Relaxed surfaces of BeTe (F-43m)

Miller indices refer to the conventional cell with roughly a = 5.7 Å. A slab's termination, or an adsorbate's site, needn't be the most stable one. Unless it was free, the lattice is the bulk crystal's, which may come from another functional.

A (100) slab with Te4 beyond the crystal's formula (8 Be and 12 Te atoms), relaxed in r2SCAN+rVV10:
20
Lattice="5.6374 0 0 0 5.6374 0 0 0 31.1721" pbc="T T F"
Te 2.819 2.96 8.349
Te 1.257 1.398 9.96
Te 4.38 4.521 9.96
Be 2.819 0.141 11.354
Be 0 2.96 11.354
Te 4.228 1.55 12.767
Te 1.41 4.369 12.767
Be 0 0.141 14.174
Be 2.819 2.96 14.179
Te 1.409 1.549 15.586
Te 4.228 4.37 15.586
Be 2.819 0.141 16.998
Be 0 2.96 16.993
Te 4.228 1.55 18.405
Te 1.409 4.369 18.405
Be 0 0.141 19.818
Be 2.819 2.96 19.818
Te 1.562 1.398 21.212
Te 4.076 4.521 21.212
Te 0 2.96 22.823

A (100) slab with Te2 beyond the crystal's formula (10 Be and 12 Te atoms), relaxed in r2SCAN+rVV10:
22
Lattice="5.6374 0 0 0 5.6374 0 0 0 28.3534" pbc="T T F"
Te 3.827 1.008 7.108
Te 1.811 4.629 7.108
Be 0 0 8.529
Be 2.819 2.819 8.529
Te 1.344 1.475 9.953
Te 4.293 4.163 9.953
Be 2.819 0 11.296
Be 0 2.819 11.422
Te 4.214 1.395 12.767
Te 1.423 4.242 12.767
Be 0 0 14.177
Be 2.819 2.819 14.177
Te 1.423 1.395 15.587
Te 4.214 4.242 15.587
Be 0 2.819 16.931
Be 2.819 0 17.057
Te 4.293 1.475 18.401
Te 1.344 4.163 18.401
Be 0 0 19.825
Be 2.819 2.819 19.825
Te 1.811 1.008 21.245
Te 3.827 4.629 21.245

A (100) slab (10 Be and 10 Te atoms), relaxed in r2SCAN+rVV10:
20
Lattice="5.6374 0 0 0 5.6374 0 0 0 28.3534" pbc="T T F"
Be 0 0 8.392
Te 1.559 1.56 8.439
Te 4.078 4.077 8.439
Be 2.819 0 9.928
Be 0 2.819 9.93
Te 4.235 1.401 11.359
Te 1.402 4.236 11.359
Be 0 0 12.774
Be 2.819 2.819 12.761
Te 1.409 1.414 14.177
Te 4.228 4.224 14.177
Be 2.819 0 15.579
Be 0 2.819 15.593
Te 4.221 1.401 16.994
Te 1.416 4.236 16.994
Be 0 0 18.426
Be 2.819 2.819 18.424
Te 1.26 1.56 19.914
Te 4.378 4.077 19.914
Be 2.819 0 19.962
